Relaxed structures from a DFT study of S at the coincidence interface of Cu(111) with bcc Ta(110)

They can include metastable forms and reference structures, such as a clean host or a free molecule. Learned potentials proposed many of the starting structures, and made any amorphous part.

A periodic cell (Cu97STa40), relaxed in r2SCAN with the first 24 atoms held:
138
Lattice="7.5846 4.379 0 -2.5282 8.7579 0 0.9129 1.7468 23.9855" pbc="T T T"
Ta 0.338 3.872 20.048
Ta 3.619 4.77 20.002
Ta 6.896 5.652 20.015
Ta 4.634 7.392 20.05
Ta -0.975 8.268 20.037
Ta 0.043 10.903 19.997
Ta 3.338 11.817 20.033
Ta 1.357 6.507 20.109
Ta 2.33 9.189 20.098
Ta 5.619 10.016 20.083
Cu 1.108 2.26 22.237
Cu 2.27 4.449 22.222
Cu 5.094 4.63 22.236
Cu 1.385 11.192 22.22
Cu 3.554 6.615 22.31
Cu 6.22 6.824 22.319
Cu 0.084 9.008 22.298
Cu 5.026 13.202 22.303
Cu 4.904 8.844 22.408
Cu 3.815 10.988 22.425
Cu 6.289 11.154 22.401
Cu 7.389 9.021 22.455
Cu 1.112 6.769 22.619
Cu 2.482 8.844 22.604
Cu 2.82 2.1 0.334
Cu 0.262 2.056 0.411
Cu 6.601 4.249 0.389
Cu 4.075 4.258 0.4
Cu -0.961 8.683 0.37
Cu 2.817 10.824 0.414
Cu 1.534 4.221 0.5
Cu 5.322 6.431 0.503
Cu 4.086 8.612 0.515
Cu 1.544 8.658 0.505
Cu 5.361 10.849 0.452
Cu -1.02 4.253 0.591
Cu 2.816 6.393 0.554
Cu 0.255 6.473 0.6
Cu 1.576 1.362 2.461
Cu 2.837 3.535 2.495
Cu 5.363 3.539 2.477
Cu 6.627 5.72 2.501
Cu 1.556 10.118 2.505
Cu 4.072 10.103 2.525
Cu 5.359 12.307 2.483
Cu 0.287 3.52 2.553
Cu -1.009 5.723 2.601
Cu 1.535 5.707 2.581
Cu 4.088 5.706 2.553
Cu 0.27 7.935 2.568
Cu 2.799 7.898 2.568
Cu 5.32 7.894 2.593
Cu 0.323 0.626 4.547
Cu 1.581 2.818 4.561
Cu 4.104 2.813 4.554
Cu 0.27 4.996 4.626
Cu 2.817 5.001 4.588
Cu 5.366 5.003 4.565
Cu -0.99 7.186 4.632
Cu 1.531 7.18 4.635
Cu 4.065 7.177 4.637
Cu 6.611 7.187 4.6
Cu 0.3 9.388 4.593
Cu 2.811 9.36 4.603
Cu 5.314 9.369 4.643
Cu 4.095 11.563 4.561
Cu 0.342 2.114 6.581
Cu 2.841 2.084 6.637
Cu 6.642 4.248 6.569
Cu 1.552 4.294 6.636
Cu 4.08 4.278 6.595
Cu 5.343 6.482 6.649
Cu 2.834 10.809 6.621
Cu 0.285 6.46 6.716
Cu 2.802 6.462 6.694
Cu -0.939 8.634 6.669
Cu 1.563 8.635 6.696
Cu 4.068 8.63 6.74
Cu 6.593 8.683 6.68
Cu 5.331 10.832 6.715
S 6.734 5.684 8.514
Cu 2.819 12.241 8.584
Cu 1.566 1.388 8.714
Cu 0.33 3.613 8.7
Cu 2.818 3.602 8.652
Cu 4.048 5.782 8.699
Cu 1.556 10.093 8.711
Cu -0.958 5.758 8.809
Cu 1.562 5.755 8.805
Cu 0.299 7.937 8.795
Cu 5.362 7.985 8.809
Cu 4.059 10.084 8.841
Cu 5.342 12.258 8.784
Cu 2.822 7.907 8.877
Cu 5.494 5.009 10.508
Cu 4.095 2.939 10.6
Cu 1.677 2.913 10.808
Cu 6.78 7.115 10.754
Cu 0.229 9.527 10.783
Cu 0.361 4.928 10.872
Cu 3.039 5.146 10.894
Cu -0.973 7.295 10.899
Cu 3.945 11.485 10.926
Cu 5.353 13.707 10.88
Cu 1.482 7.115 10.97
Cu 4.301 7.312 10.991
Cu 2.645 9.313 10.99
Cu 5.473 9.483 10.96
Ta 5.212 5.204 13.035
Ta 0.972 1.72 13.122
Ta 1.953 4.342 13.148
Ta 6.239 7.846 13.14
Ta 1.715 11.277 13.099
Ta -0.319 6.071 13.182
Ta 2.956 6.954 13.205
Ta 0.708 8.662 13.169
Ta 4.011 9.574 13.2
Ta 5.027 12.208 13.168
Ta 0.32 3.891 15.434
Ta 3.617 4.756 15.403
Ta 6.885 5.648 15.385
Ta 0.073 10.888 15.408
Ta 3.353 11.773 15.419
Ta 1.333 6.513 15.482
Ta 4.615 7.387 15.461
Ta -0.947 8.265 15.451
Ta 2.348 9.143 15.475
Ta 5.625 10.017 15.478
Ta 0.955 1.704 17.719
Ta 1.967 4.335 17.735
Ta 5.246 5.209 17.714
Ta 1.704 11.336 17.722
Ta 4.996 12.217 17.749
Ta -0.312 6.072 17.801
Ta 2.97 6.966 17.787
Ta 6.259 7.828 17.762
Ta 0.699 8.705 17.777
Ta 3.982 9.595 17.798

A periodic cell (Cu98STa40), relaxed in r2SCAN with the first 24 atoms held:
139
Lattice="7.5846 4.379 0 -2.5282 8.7579 0 0.9129 1.7468 23.9855" pbc="T T T"
Ta 0.338 3.872 20.048
Ta 3.619 4.77 20.002
Ta 6.896 5.652 20.015
Ta 4.634 7.392 20.05
Ta -0.975 8.268 20.037
Ta 0.043 10.903 19.997
Ta 3.338 11.817 20.033
Ta 1.357 6.507 20.109
Ta 2.33 9.189 20.098
Ta 5.619 10.016 20.083
Cu 1.108 2.26 22.237
Cu 2.27 4.449 22.222
Cu 5.094 4.63 22.236
Cu 1.385 11.192 22.22
Cu 3.554 6.615 22.31
Cu 6.22 6.824 22.319
Cu 0.084 9.008 22.298
Cu 5.026 13.202 22.303
Cu 4.904 8.844 22.408
Cu 3.815 10.988 22.425
Cu 6.289 11.154 22.401
Cu 7.389 9.021 22.455
Cu 1.112 6.769 22.619
Cu 2.482 8.844 22.604
Cu 2.824 2.131 0.326
Cu 0.267 2.086 0.406
Cu 4.079 4.289 0.392
Cu 6.604 4.277 0.386
Cu -0.955 8.714 0.361
Cu 2.821 10.854 0.409
Cu 5.367 10.882 0.442
Cu 1.54 4.254 0.498
Cu 5.326 6.46 0.498
Cu 4.092 8.645 0.507
Cu 1.548 8.69 0.495
Cu -1.016 4.281 0.584
Cu 2.822 6.429 0.552
Cu 0.26 6.501 0.59
Cu 1.583 1.419 2.45
Cu 0.297 3.578 2.54
Cu 2.849 3.593 2.485
Cu 5.368 3.595 2.471
Cu 4.096 5.765 2.541
Cu 6.635 5.775 2.49
Cu 0.278 7.991 2.548
Cu 1.56 10.177 2.496
Cu 4.08 10.163 2.51
Cu 5.366 12.363 2.472
Cu -1 5.782 2.582
Cu 1.547 5.768 2.574
Cu 2.804 7.966 2.553
Cu 5.328 7.954 2.576
Cu 0.328 0.707 4.532
Cu 1.594 2.898 4.539
Cu 5.382 5.085 4.549
Cu 4.116 2.899 4.553
Cu 0.283 5.079 4.6
Cu 2.84 5.084 4.572
Cu -0.98 7.272 4.609
Cu 1.542 7.271 4.612
Cu 4.074 7.266 4.603
Cu 6.625 7.269 4.572
Cu 0.303 9.469 4.579
Cu 2.819 9.457 4.59
Cu 5.328 9.456 4.617
Cu 4.103 11.649 4.552
Cu 0.343 2.2 6.567
Cu 2.858 2.198 6.618
Cu 1.587 4.398 6.587
Cu 4.126 4.395 6.593
Cu 6.654 4.373 6.585
Cu 2.816 6.578 6.647
Cu 5.368 6.582 6.609
Cu 6.611 8.765 6.642
Cu 2.849 10.934 6.632
Cu 0.285 6.568 6.678
Cu 4.073 8.746 6.687
Cu -0.959 8.752 6.657
Cu 1.562 8.756 6.679
Cu 5.345 10.934 6.685
Cu 0.356 3.707 8.59
Cu 2.855 3.727 8.623
Cu 5.386 3.661 8.618
Cu 4.104 5.912 8.641
Cu 6.687 5.873 8.563
Cu 1.591 1.5 8.663
Cu 1.578 5.875 8.708
Cu 5.369 8.077 8.715
Cu 1.586 10.259 8.72
Cu 5.343 12.397 8.739
Cu -0.955 5.876 8.767
Cu 2.827 8.039 8.8
Cu 0.304 8.066 8.755
Cu 4.089 10.196 8.791
Cu 5.44 5.204 10.507
Cu 6.753 7.358 10.563
Cu 1.619 3.023 10.683
Cu 4.056 3.128 10.684
Cu 7.911 5.124 10.694
Cu 0.374 5.1 10.769
Cu 2.933 5.299 10.782
Cu 1.498 7.285 10.849
Cu 0.289 9.646 10.78
Cu 3.938 11.625 10.836
Cu -0.959 7.432 10.881
Cu 4.268 7.441 10.919
Cu 2.708 9.452 10.907
Cu 5.476 9.621 10.951
S 6.837 5.576 12.831
Ta 1.456 1.748 13.048
Ta 4.644 4.962 12.976
Ta 1.869 4.382 13.075
Ta -0.341 6.036 13.136
Ta 6.212 7.874 13.09
Ta 1.754 11.073 13.111
Ta 5.077 12.083 13.148
Ta 2.905 6.982 13.157
Ta 0.735 8.53 13.151
Ta 4.024 9.511 13.18
Ta 0.325 3.847 15.428
Ta 6.886 5.605 15.392
Ta 4.609 7.337 15.448
Ta 3.348 11.733 15.43
Ta 3.55 4.715 15.476
Ta 1.302 6.479 15.498
Ta -0.95 8.22 15.467
Ta 2.379 9.095 15.508
Ta 5.624 9.97 15.467
Ta 0.108 10.843 15.498
Ta 0.945 1.681 17.726
Ta 1.948 4.32 17.743
Ta 5.248 5.194 17.723
Ta 1.714 11.313 17.744
Ta -0.326 6.054 17.801
Ta 2.976 6.952 17.79
Ta 6.26 7.805 17.75
Ta 0.693 8.676 17.796
Ta 3.996 9.574 17.802
Ta 4.991 12.2 17.75

A periodic cell (Cu98STa40), relaxed in r2SCAN with the first 24 atoms held:
139
Lattice="7.5846 4.379 0 -2.5282 8.7579 0 0.9129 1.7468 23.9855" pbc="T T T"
Ta 0.338 3.872 20.048
Ta 3.619 4.77 20.002
Ta 6.896 5.652 20.015
Ta 4.634 7.392 20.05
Ta -0.975 8.268 20.037
Ta 0.043 10.903 19.997
Ta 3.338 11.817 20.033
Ta 1.357 6.507 20.109
Ta 2.33 9.189 20.098
Ta 5.619 10.016 20.083
Cu 1.108 2.26 22.237
Cu 2.27 4.449 22.222
Cu 5.094 4.63 22.236
Cu 1.385 11.192 22.22
Cu 3.554 6.615 22.31
Cu 6.22 6.824 22.319
Cu 0.084 9.008 22.298
Cu 5.026 13.202 22.303
Cu 4.904 8.844 22.408
Cu 3.815 10.988 22.425
Cu 6.289 11.154 22.401
Cu 7.389 9.021 22.455
Cu 1.112 6.769 22.619
Cu 2.482 8.844 22.604
Cu 2.848 2.096 0.324
Cu 0.289 2.048 0.405
Cu 6.629 4.242 0.382
Cu 4.103 4.252 0.393
Cu -0.928 8.678 0.361
Cu 2.847 10.817 0.407
Cu 5.395 10.845 0.44
Cu 1.559 4.215 0.492
Cu 2.842 6.386 0.545
Cu 5.349 6.422 0.5
Cu 4.116 8.604 0.502
Cu 1.574 8.653 0.5
Cu -0.99 4.242 0.589
Cu 0.287 6.463 0.598
Cu 1.633 1.354 2.444
Cu 0.34 3.509 2.545
Cu 2.89 3.526 2.477
Cu 5.418 3.529 2.461
Cu 4.135 5.695 2.544
Cu 6.678 5.709 2.49
Cu 1.611 10.111 2.49
Cu 4.131 10.092 2.502
Cu 5.417 12.298 2.464
Cu -0.952 5.711 2.589
Cu 1.589 5.695 2.578
Cu 0.329 7.923 2.555
Cu 2.851 7.891 2.551
Cu 5.371 7.883 2.584
Cu 0.403 0.617 4.517
Cu 1.66 2.804 4.54
Cu 4.186 2.807 4.532
Cu 5.444 4.986 4.545
Cu 4.179 11.552 4.532
Cu 0.346 4.976 4.618
Cu 2.896 4.979 4.585
Cu -0.906 7.175 4.607
Cu 1.614 7.164 4.616
Cu 4.137 7.162 4.618
Cu 6.685 7.169 4.583
Cu 0.382 9.375 4.567
Cu 2.894 9.355 4.572
Cu 5.398 9.351 4.625
Cu 0.428 2.083 6.568
Cu 2.953 2.08 6.595
Cu 1.654 4.264 6.626
Cu 4.205 4.266 6.594
Cu 6.758 4.258 6.552
Cu 5.448 6.446 6.627
Cu -0.851 8.638 6.631
Cu 1.666 8.615 6.65
Cu 2.943 10.807 6.588
Cu 0.38 6.435 6.687
Cu 2.902 6.431 6.678
Cu 4.167 8.609 6.698
Cu 6.696 8.624 6.675
Cu 5.44 10.804 6.67
Cu 2.951 3.571 8.63
Cu 6.8 5.734 8.563
Cu -0.828 10.129 8.644
Cu 1.693 10.072 8.64
Cu 3.006 12.279 8.551
Cu 0.44 3.529 8.68
Cu 4.214 5.737 8.69
Cu 0.43 7.908 8.734
Cu 5.492 12.269 8.673
Cu -0.847 5.706 8.757
Cu 1.681 5.697 8.775
Cu 2.94 7.851 8.8
Cu 5.486 7.897 8.77
Cu 4.189 10.037 8.758
Cu 5.606 5.003 10.518
Cu 1.764 11.617 10.503
Cu 6.873 7.09 10.732
Cu 0.37 9.481 10.731
Cu 4.229 11.495 10.71
Cu 5.509 13.723 10.69
Cu 1.807 2.889 10.771
Cu 0.423 4.899 10.82
Cu -0.821 7.229 10.798
Cu 3.134 5.059 10.894
Cu 1.611 7.072 10.897
Cu 2.789 9.26 10.853
Cu 5.536 9.417 10.901
Cu 4.37 7.242 10.963
S 3.265 11.786 12.888
Ta 1.07 11.171 12.962
Ta 0.826 1.843 13.065
Ta 1.846 4.438 13.139
Ta 5.148 5.324 13.055
Ta 6.187 7.873 13.126
Ta 0.704 8.537 13.129
Ta 5.466 12.352 13.063
Ta -0.327 5.996 13.156
Ta 2.957 6.963 13.18
Ta 4.018 9.531 13.154
Ta 3.575 4.762 15.422
Ta 6.874 5.653 15.413
Ta 3.326 11.789 15.415
Ta 0.261 3.908 15.477
Ta 1.335 6.521 15.509
Ta 4.584 7.398 15.458
Ta -0.925 8.268 15.522
Ta 2.311 9.157 15.454
Ta 5.594 10.027 15.482
Ta -0.012 10.9 15.47
Ta 0.928 1.712 17.733
Ta 5.236 5.206 17.72
Ta 1.695 11.345 17.729
Ta 1.961 4.347 17.751
Ta -0.33 6.073 17.815
Ta 2.969 6.973 17.792
Ta 6.23 7.836 17.77
Ta 0.698 8.709 17.782
Ta 3.96 9.604 17.785
Ta 4.98 12.218 17.754

A periodic cell (Cu98STa40), relaxed in r2SCAN with the first 24 atoms held:
139
Lattice="7.5846 4.379 0 -2.5282 8.7579 0 0.9129 1.7468 23.9855" pbc="T T T"
Ta 0.338 3.872 20.048
Ta 3.619 4.77 20.002
Ta 6.896 5.652 20.015
Ta 4.634 7.392 20.05
Ta -0.975 8.268 20.037
Ta 0.043 10.903 19.997
Ta 3.338 11.817 20.033
Ta 1.357 6.507 20.109
Ta 2.33 9.189 20.098
Ta 5.619 10.016 20.083
Cu 1.108 2.26 22.237
Cu 2.27 4.449 22.222
Cu 5.094 4.63 22.236
Cu 1.385 11.192 22.22
Cu 3.554 6.615 22.31
Cu 6.22 6.824 22.319
Cu 0.084 9.008 22.298
Cu 5.026 13.202 22.303
Cu 4.904 8.844 22.408
Cu 3.815 10.988 22.425
Cu 6.289 11.154 22.401
Cu 7.389 9.021 22.455
Cu 1.112 6.769 22.619
Cu 2.482 8.844 22.604
Cu 2.81 2.058 0.332
Cu 0.251 2.009 0.404
Cu 4.066 4.215 0.396
Cu 6.591 4.205 0.385
Cu -0.968 8.64 0.372
Cu 2.809 10.784 0.408
Cu 5.356 10.81 0.446
Cu 1.524 4.173 0.486
Cu 2.808 6.346 0.542
Cu 5.313 6.386 0.497
Cu 1.536 8.621 0.498
Cu 4.08 8.569 0.504
Cu -1.026 4.209 0.583
Cu 0.252 6.431 0.593
Cu 1.557 1.285 2.454
Cu 0.27 3.438 2.535
Cu 2.817 3.456 2.485
Cu 5.346 3.463 2.47
Cu 4.066 5.625 2.545
Cu 6.607 5.638 2.496
Cu 2.782 7.825 2.547
Cu 1.54 10.046 2.491
Cu 4.061 10.029 2.505
Cu 5.344 12.231 2.475
Cu -1.019 5.646 2.582
Cu 1.523 5.624 2.568
Cu 5.303 7.813 2.575
Cu 0.261 7.857 2.551
Cu 0.293 0.516 4.537
Cu 1.547 2.703 4.548
Cu 4.079 2.71 4.541
Cu 4.073 11.458 4.546
Cu 0.249 4.873 4.603
Cu 2.793 4.881 4.591
Cu 5.338 4.889 4.559
Cu -1.005 7.078 4.598
Cu 1.516 7.062 4.606
Cu 4.033 7.063 4.613
Cu 6.585 7.069 4.578
Cu 0.277 9.278 4.562
Cu 2.791 9.262 4.572
Cu 5.296 9.253 4.608
Cu 0.274 1.951 6.593
Cu 1.516 4.134 6.635
Cu 4.068 4.139 6.61
Cu 5.316 6.325 6.625
Cu -0.988 8.506 6.628
Cu 1.53 8.483 6.633
Cu 6.563 8.501 6.649
Cu 0.281 10.709 6.592
Cu 2.804 10.683 6.599
Cu 4.081 12.89 6.583
Cu 0.251 6.294 6.662
Cu 2.772 6.303 6.695
Cu 4.028 8.485 6.684
Cu 5.308 10.678 6.653
Cu 2.786 3.417 8.635
Cu 6.593 5.561 8.627
Cu 1.527 9.895 8.624
Cu -1.013 9.973 8.623
Cu 2.818 12.106 8.594
Cu 0.244 3.385 8.681
Cu -1.002 5.554 8.733
Cu 4.094 5.587 8.701
Cu 0.266 7.703 8.683
Cu 5.328 7.76 8.73
Cu 4.03 9.9 8.745
Cu 5.304 12.109 8.674
Cu 1.522 5.548 8.796
Cu 2.777 7.714 8.824
Cu 1.5 11.352 10.525
Cu 0.168 9.177 10.591
Cu 1.542 2.696 10.676
Cu 5.39 4.679 10.66
Cu 5.308 13.543 10.697
Cu 2.96 4.934 10.812
Cu 6.62 6.901 10.755
Cu -1.055 7.046 10.774
Cu 5.372 9.244 10.825
Cu 3.995 11.284 10.807
Cu 0.252 4.737 10.877
Cu 4.193 7.082 10.879
Cu 2.651 9.126 10.937
Cu 1.425 6.93 10.964
S 2.651 2.225 12.824
Ta 0.445 1.687 13.036
Ta 2.313 11.594 12.995
Ta 1.864 4.471 13.13
Ta 5.213 5.48 13.094
Ta -0.288 6.156 13.144
Ta 6.216 8.034 13.129
Ta 0.769 8.693 13.11
Ta 5.088 12.187 13.092
Ta 2.936 7.037 13.172
Ta 4.045 9.579 13.168
Ta 3.613 4.821 15.414
Ta -0.948 8.332 15.433
Ta 0.074 10.955 15.389
Ta 0.323 3.955 15.457
Ta 6.852 5.715 15.49
Ta 1.336 6.582 15.47
Ta 4.581 7.458 15.492
Ta 2.353 9.215 15.467
Ta 5.658 10.076 15.498
Ta 3.413 11.838 15.494
Ta 0.963 1.738 17.723
Ta 1.973 4.359 17.735
Ta 5.232 5.243 17.736
Ta 1.701 11.363 17.729
Ta -0.295 6.106 17.802
Ta 2.955 6.997 17.79
Ta 6.265 7.87 17.78
Ta 0.697 8.741 17.764
Ta 3.976 9.62 17.802
Ta 5.016 12.245 17.759

A periodic cell (Cu98STa40), relaxed in r2SCAN with the first 24 atoms held:
139
Lattice="7.5846 4.379 0 -2.5282 8.7579 0 0.9129 1.7468 23.9855" pbc="T T T"
Ta 0.338 3.872 20.048
Ta 3.619 4.77 20.002
Ta 6.896 5.652 20.015
Ta 4.634 7.392 20.05
Ta -0.975 8.268 20.037
Ta 0.043 10.903 19.997
Ta 3.338 11.817 20.033
Ta 1.357 6.507 20.109
Ta 2.33 9.189 20.098
Ta 5.619 10.016 20.083
Cu 1.108 2.26 22.237
Cu 2.27 4.449 22.222
Cu 5.094 4.63 22.236
Cu 1.385 11.192 22.22
Cu 3.554 6.615 22.31
Cu 6.22 6.824 22.319
Cu 0.084 9.008 22.298
Cu 5.026 13.202 22.303
Cu 4.904 8.844 22.408
Cu 3.815 10.988 22.425
Cu 6.289 11.154 22.401
Cu 7.389 9.021 22.455
Cu 1.112 6.769 22.619
Cu 2.482 8.844 22.604
Cu 2.785 2.087 0.332
Cu 0.228 2.04 0.406
Cu 4.041 4.245 0.394
Cu 6.565 4.237 0.387
Cu -0.996 8.67 0.369
Cu 2.782 10.812 0.406
Cu 5.326 10.841 0.449
Cu 1.501 4.204 0.493
Cu 2.786 6.38 0.546
Cu 5.289 6.419 0.496
Cu 4.054 8.602 0.508
Cu 1.509 8.651 0.492
Cu -1.052 4.241 0.577
Cu 0.222 6.463 0.586
Cu 1.508 1.34 2.458
Cu 0.226 3.497 2.538
Cu 2.772 3.512 2.486
Cu 5.296 3.518 2.471
Cu 4.024 5.684 2.541
Cu 6.562 5.698 2.497
Cu 0.207 7.916 2.545
Cu 2.735 7.885 2.546
Cu 1.489 10.1 2.493
Cu 4.007 10.087 2.512
Cu 5.292 12.289 2.479
Cu -1.071 5.705 2.575
Cu 1.476 5.686 2.56
Cu 5.259 7.875 2.572
Cu 0.219 0.598 4.547
Cu 4.008 2.786 4.546
Cu 1.483 2.782 4.551
Cu 0.182 4.966 4.589
Cu 2.729 4.969 4.571
Cu 5.274 4.973 4.553
Cu -1.084 7.161 4.596
Cu 1.442 7.152 4.594
Cu 3.972 7.154 4.603
Cu 6.52 7.158 4.579
Cu 2.717 9.34 4.582
Cu 5.223 9.343 4.611
Cu 0.201 9.357 4.574
Cu 3.997 11.541 4.555
Cu 2.718 2.047 6.617
Cu 0.193 2.057 6.594
Cu 1.435 4.249 6.6
Cu 3.981 4.247 6.586
Cu 6.511 4.232 6.6
Cu 2.679 6.43 6.645
Cu 5.233 6.437 6.618
Cu -1.093 8.608 6.645
Cu 6.481 8.624 6.635
Cu 2.709 10.781 6.614
Cu 0.15 6.423 6.652
Cu 1.43 8.591 6.651
Cu 3.941 8.601 6.698
Cu 5.204 10.793 6.672
Cu 0.157 3.52 8.647
Cu 2.673 3.55 8.606
Cu 5.212 3.458 8.602
Cu 3.944 5.739 8.635
Cu 6.5 5.69 8.611
Cu 1.4 1.32 8.667
Cu -1.117 5.71 8.726
Cu 1.391 5.711 8.7
Cu 0.144 7.878 8.732
Cu 5.247 7.909 8.715
Cu 1.418 10.014 8.662
Cu 5.178 12.241 8.727
Cu 2.672 7.864 8.819
Cu 3.92 10.041 8.806
Cu 5.182 4.902 10.518
Cu 1.319 11.501 10.55
Cu 1.425 2.818 10.695
Cu 2.696 5.063 10.681
Cu 6.552 7.051 10.712
Cu 0.04 9.402 10.747
Cu 0.137 4.913 10.78
Cu -1.137 7.217 10.805
Cu 4.113 7.266 10.827
Cu 5.131 13.662 10.796
Cu 1.343 7.108 10.909
Cu 5.283 9.429 10.863
Cu 3.791 11.479 10.914
Cu 2.541 9.281 10.976
S 3.695 4.766 12.87
Ta 1.491 4.214 13.041
Ta 5.886 5.385 12.973
Ta 1.072 1.583 13.081
Ta -0.301 6.187 13.143
Ta 2.927 7.02 13.145
Ta 6.26 8.017 13.113
Ta 0.777 8.695 13.142
Ta 1.849 11.24 13.078
Ta 4.007 9.582 13.176
Ta 5.106 12.123 13.155
Ta 3.638 4.766 15.401
Ta 4.65 7.395 15.44
Ta 0.091 10.903 15.41
Ta 3.393 11.787 15.443
Ta 0.305 3.907 15.508
Ta 6.974 5.653 15.478
Ta 1.365 6.524 15.48
Ta -0.882 8.268 15.485
Ta 2.379 9.152 15.47
Ta 5.629 10.03 15.503
Ta 0.984 1.705 17.735
Ta 1.983 4.343 17.738
Ta 5.255 5.211 17.726
Ta 1.713 11.347 17.727
Ta -0.288 6.085 17.812
Ta 2.99 6.965 17.773
Ta 6.26 7.839 17.767
Ta 0.73 8.709 17.785
Ta 3.983 9.597 17.799
Ta 5.007 12.213 17.767

A slab (Cu98STa40), relaxed in r2SCAN with the first 24 atoms held:
139
Lattice="7.5846 4.379 0 -2.5282 8.7579 0 0 0 34.55" pbc="T T F"
Ta 2.571 2.145 13.294
Ta 0.338 3.872 13.345
Ta 3.619 4.77 13.299
Ta 6.896 5.652 13.312
Ta 4.634 7.392 13.348
Ta -0.975 8.268 13.334
Ta 3.338 11.817 13.331
Ta 1.357 6.507 13.406
Ta 2.33 9.189 13.396
Ta 5.619 10.016 13.38
Cu 1.108 2.26 15.534
Cu 3.913 2.434 15.518
Cu 2.27 4.449 15.52
Cu 5.094 4.63 15.534
Cu 7.554 4.444 15.601
Cu 3.554 6.615 15.607
Cu 6.22 6.824 15.617
Cu 0.084 9.008 15.596
Cu -1.296 6.775 15.698
Cu 4.904 8.844 15.705
Cu 3.815 10.988 15.722
Cu -0.196 4.642 15.753
Cu 1.112 6.769 15.916
Cu 2.482 8.844 15.901
S 3.355 11.776 4.825
Ta 5.248 5.195 6.432
Ta 3.985 9.608 6.445
Ta 0.966 1.75 6.517
Ta 4.144 2.548 6.457
Ta 1.956 4.365 6.515
Ta -0.314 6.065 6.526
Ta 3.004 6.976 6.474
Ta 6.223 7.832 6.467
Ta 0.681 8.672 6.531
Ta 5.09 12.248 6.461
Ta 2.578 2.146 8.743
Ta 0.299 3.9 8.718
Ta 3.611 4.781 8.696
Ta 6.884 5.653 8.692
Ta 1.341 6.527 8.738
Ta 4.612 7.404 8.705
Ta 2.347 9.148 8.722
Ta 5.618 10.021 8.729
Ta 3.355 11.777 8.701
Ta -0.93 8.272 8.762
Ta 0.947 1.707 11.025
Ta 4.23 2.583 11.031
Ta 1.966 4.348 11.035
Ta 5.243 5.21 11.027
Ta 5.003 12.214 11.048
Ta -0.315 6.072 11.09
Ta 2.975 6.975 11.072
Ta 6.245 7.835 11.06
Ta 0.71 8.705 11.07
Ta 3.979 9.601 11.08
Cu 3.726 3.844 17.624
Cu -0.077 1.615 17.683
Cu 2.477 1.67 17.66
Cu 1.169 3.799 17.703
Cu 6.256 3.813 17.702
Cu 4.982 6.001 17.691
Cu -1.309 8.219 17.736
Cu 2.443 5.965 17.789
Cu 3.729 8.139 17.84
Cu 6.232 8.173 17.793
Cu 2.457 10.407 17.786
Cu 5.001 10.359 17.796
Cu -0.106 5.995 17.875
Cu 1.172 8.217 17.881
Cu 1.206 0.914 19.778
Cu -0.06 3.08 19.809
Cu 2.473 3.102 19.762
Cu 4.987 3.107 19.794
Cu 3.735 5.273 19.797
Cu 6.262 5.281 19.781
Cu 3.709 9.65 19.846
Cu 1.183 9.68 19.844
Cu 4.984 11.851 19.806
Cu -1.353 5.256 19.877
Cu 1.191 5.259 19.85
Cu 2.447 7.449 19.873
Cu 4.989 7.444 19.851
Cu -0.092 7.467 19.877
Cu 1.206 2.369 21.861
Cu 3.725 2.378 21.875
Cu -0.074 4.544 21.906
Cu 2.466 4.551 21.878
Cu 4.996 4.56 21.868
Cu 7.522 4.559 21.862
Cu -1.35 6.739 21.908
Cu 1.182 6.734 21.917
Cu 3.72 6.733 21.902
Cu 6.258 6.739 21.886
Cu -0.077 8.939 21.895
Cu 2.447 8.931 21.907
Cu 4.972 8.922 21.912
Cu 3.718 11.126 21.881
Cu -0.062 1.63 23.94
Cu 2.461 1.634 23.947
Cu 1.198 3.817 23.95
Cu 3.728 3.822 23.945
Cu 6.254 3.822 23.941
Cu -0.079 6.003 23.969
Cu 2.455 6.003 23.961
Cu 4.989 6.006 23.953
Cu -1.338 8.199 23.955
Cu 1.186 8.196 23.966
Cu 3.713 8.192 23.966
Cu 6.246 8.193 23.962
Cu 2.455 10.39 23.953
Cu 4.977 10.384 23.962
Cu 1.194 0.904 26.008
Cu -0.071 3.091 26.01
Cu 2.459 3.094 26.008
Cu 4.987 3.094 26.007
Cu -1.342 5.278 26.021
Cu 1.189 5.279 26.017
Cu 3.721 5.282 26.013
Cu 6.252 5.282 26.005
Cu -0.077 7.47 26.021
Cu 2.45 7.468 26.021
Cu 4.981 7.469 26.018
Cu 1.19 9.661 26.014
Cu 3.715 9.659 26.018
Cu 4.982 11.85 26.012
Cu 1.193 2.366 28.05
Cu 4.985 4.555 28.05
Cu 3.72 2.366 28.052
Cu -0.075 4.553 28.057
Cu 2.455 4.554 28.054
Cu 7.512 4.556 28.05
Cu -1.34 6.744 28.06
Cu 1.188 6.743 28.062
Cu 3.717 6.743 28.059
Cu 6.247 6.744 28.052
Cu -0.074 8.934 28.056
Cu 2.452 8.933 28.06
Cu 4.98 8.932 28.061
Cu 3.718 11.124 28.055
